Relaxed structures: I4/mcm Ta2Si(211) on Fm-3m Cu(100)

2 cells of Ta2Si(211) on 12 of Cu(100), with [1-1-1] along [011]; the film is strained by +0.4% and −3.6% in the plane and +1.1% along its normal. The learned potential PET-MAD placed the film on the substrate, for up to three pairs of terminations. DFT then relaxed up to 6 Å on each side of the interface, with the rest of the substrate held and the rest of the film rigid, and the same atoms of each slab alone.

The interface (84 Cu, 20 Si and 40 Ta atoms), relaxed in r2SCAN+rVV10:
144
Lattice="-5.0479 0 0 -2.5239 -15.1436 0 0 0 38.4" pbc="T T F"
Cu -5.048 -12.621 7.565
Cu -2.524 -12.621 7.565
Cu -5.048 -10.097 7.565
Cu -2.524 -10.097 7.565
Cu -5.048 -7.573 7.565
Cu -2.524 -7.573 7.565
Cu -5.048 -5.049 7.565
Cu -2.524 -5.049 7.565
Cu -5.048 -2.525 7.565
Cu -2.524 -2.525 7.565
Cu -2.524 -0.001 7.565
Cu 0 -0.001 7.565
Cu -6.311 -13.883 9.283
Cu -3.787 -13.883 9.283
Cu -6.31 -11.359 9.283
Cu -3.787 -11.359 9.283
Cu -6.31 -8.835 9.283
Cu -3.787 -8.835 9.283
Cu -3.787 -6.311 9.283
Cu -1.263 -6.311 9.283
Cu -3.787 -3.787 9.283
Cu -1.263 -3.787 9.283
Cu -3.787 -1.263 9.283
Cu -1.263 -1.263 9.283
Cu -5.047 -12.619 11.061
Cu -2.523 -12.619 11.061
Cu -5.047 -10.095 11.061
Cu -2.523 -10.095 11.061
Cu -5.047 -7.571 11.061
Cu -2.523 -7.571 11.061
Cu -5.047 -5.047 11.061
Cu -2.523 -5.047 11.061
Cu -5.047 -2.523 11.061
Cu -2.523 -2.523 11.061
Cu -5.047 0.001 11.061
Cu -2.523 0.001 11.061
Cu -6.31 -13.882 12.815
Cu -3.786 -13.882 12.815
Cu -6.31 -11.358 12.815
Cu -3.786 -11.358 12.815
Cu -6.31 -8.834 12.815
Cu -3.786 -8.834 12.815
Cu -3.786 -6.31 12.815
Cu -1.262 -6.31 12.815
Cu -3.786 -3.786 12.815
Cu -1.262 -3.786 12.815
Cu -3.786 -1.262 12.815
Cu -1.262 -1.262 12.815
Cu -5.117 -15.138 14.582
Cu -2.572 -15.123 14.59
Cu -5.197 -12.614 14.615
Cu -2.65 -12.612 14.622
Cu -5.087 -10.117 14.586
Cu -2.54 -10.131 14.589
Cu -4.985 -7.563 14.591
Cu -2.451 -7.56 14.588
Cu -4.929 -5.045 14.601
Cu -2.393 -5.027 14.618
Cu -5.009 -2.541 14.588
Cu -2.502 -2.549 14.589
Cu -6.261 -8.858 16.347
Cu -3.739 -8.873 16.266
Cu -1.285 -1.278 16.251
Cu -6.546 -13.86 16.432
Cu -4.037 -13.865 16.373
Cu -4.056 -11.399 16.422
Cu -6.07 -6.299 16.411
Cu -3.53 -6.256 16.369
Cu -3.607 -3.78 16.439
Cu -1.028 -3.815 16.447
Cu -3.817 -1.27 16.373
Cu -6.544 -11.347 16.494
Cu -4.651 -7.555 18.021
Cu -2.908 -10.135 18.13
Cu -2.26 -7.631 18.142
Cu -2.244 -2.468 18.056
Cu -0.346 -0.069 18.057
Cu -5.284 -15.136 18.174
Cu -2.992 -12.753 18.317
Cu -2.091 -5.164 18.333
Cu -4.641 -5.08 18.328
Cu -5.54 -12.653 18.351
Cu -4.841 -2.384 18.388
Cu -5.647 -9.632 18.607
Si -4.343 -11.157 19.723
Si -3.286 -3.591 19.736
Ta -6.855 -14.449 20.198
Ta -5.732 -6.89 20.178
Ta -6.934 -11.539 20.444
Ta -3.183 -8.836 20.389
Ta -1.87 -1.296 20.387
Ta -0.782 -3.967 20.46
Ta -4.372 -13.477 20.805
Ta -3.232 -5.908 20.831
Si -4.44 -1.775 20.905
Si -5.708 -9.335 20.972
Si -1.919 -7.625 22.3
Si -0.617 -0.06 22.285
Ta -4.376 -11.053 22.393
Ta -3.157 -3.476 22.39
Ta -6.927 -13.005 22.837
Ta -5.699 -5.432 22.846
Ta -4.442 -8.055 22.883
Ta -3.156 -0.497 22.874
Ta -1.9 -9.992 23.271
Ta -0.645 -2.422 23.251
Si -4.412 -13.434 23.451
Si -3.177 -5.854 23.461
Si -5.614 -11.679 24.699
Si -4.362 -4.103 24.703
Ta -1.854 -7.583 24.889
Ta -0.582 -0.017 24.88
Ta -3.107 -12.1 25.322
Ta -4.362 -9.508 25.279
Ta -1.845 -4.529 25.322
Ta -3.1 -1.936 25.279
Ta -5.715 -14.029 25.71
Ta -4.453 -6.457 25.71
Si -1.846 -9.945 25.916
Si -0.584 -2.373 25.916
Si -3.072 -8.183 27.116
Si -1.81 -0.611 27.116
Ta -5.579 -11.645 27.385
Ta -4.317 -4.073 27.385
Ta -3.061 -13.541 27.709
Ta -1.799 -5.969 27.709
Ta -5.599 -8.634 27.781
Ta -4.337 -1.062 27.781
Ta -3.111 -10.589 28.165
Ta -1.849 -3.017 28.165
Si -5.618 -14.021 28.299
Si -4.356 -6.449 28.299
Ta -3.045 -8.204 29.727
Ta -1.783 -0.633 29.727
Si -6.847 -12.255 29.755
Si -5.585 -4.683 29.755
Ta -4.317 -12.777 30.095
Ta -5.528 -10.067 30.1
Ta -3.055 -5.205 30.095
Ta -4.266 -2.495 30.1
Ta -6.885 -14.732 30.387
Ta -5.623 -7.16 30.387
Si -3.069 -10.53 30.931
Si -1.807 -2.958 30.931

The strained slab of I4/mcm Ta2Si(211) alone (20 Si and 40 Ta atoms), relaxed in r2SCAN+rVV10:
60
Lattice="-5.0479 0 0 -2.5239 -15.1436 0 0 0 25.6" pbc="T T F"
Si -4.443 -11.194 7.181
Si -3.181 -3.622 7.181
Ta -6.945 -14.518 7.701
Ta -5.683 -6.946 7.701
Ta -1.988 -11.62 7.992
Ta -3.185 -8.96 7.988
Ta -0.726 -4.048 7.992
Ta -1.923 -1.388 7.988
Si -5.709 -9.418 8.255
Si -4.447 -1.846 8.255
Ta -4.451 -13.485 8.355
Ta -3.189 -5.912 8.355
Si -1.909 -7.674 9.775
Si -0.647 -0.102 9.775
Ta -4.426 -11.072 9.915
Ta -3.164 -3.5 9.915
Ta -6.966 -13.04 10.35
Ta -4.464 -8.128 10.343
Ta -5.704 -5.468 10.35
Ta -3.202 -0.556 10.343
Ta -1.912 -10.039 10.726
Ta -0.651 -2.467 10.726
Si -4.448 -13.483 10.967
Si -3.186 -5.912 10.967
Si -5.636 -11.718 12.204
Si -4.374 -4.146 12.204
Ta -1.852 -7.635 12.377
Ta -0.59 -0.063 12.377
Ta -3.12 -12.144 12.815
Ta -4.376 -9.552 12.772
Ta -1.858 -4.573 12.815
Ta -3.114 -1.98 12.772
Ta -5.728 -14.073 13.203
Ta -4.466 -6.501 13.203
Si -1.859 -9.989 13.408
Si -0.597 -2.417 13.408
Si -3.085 -8.227 14.609
Si -1.823 -0.655 14.609
Ta -5.592 -11.689 14.878
Ta -4.33 -4.117 14.878
Ta -3.074 -13.585 15.202
Ta -1.812 -6.013 15.202
Ta -5.612 -8.678 15.274
Ta -4.35 -1.106 15.274
Ta -3.124 -10.633 15.658
Ta -1.862 -3.061 15.658
Si -5.631 -14.065 15.792
Si -4.369 -6.494 15.792
Si -6.86 -12.299 17.248
Ta -3.059 -8.248 17.22
Si -5.598 -4.727 17.248
Ta -1.797 -0.677 17.22
Ta -4.33 -12.821 17.588
Ta -5.542 -10.111 17.593
Ta -3.068 -5.249 17.588
Ta -4.28 -2.539 17.593
Ta -6.898 -14.776 17.88
Ta -5.636 -7.204 17.88
Si -3.083 -10.574 18.423
Si -1.821 -3.002 18.423
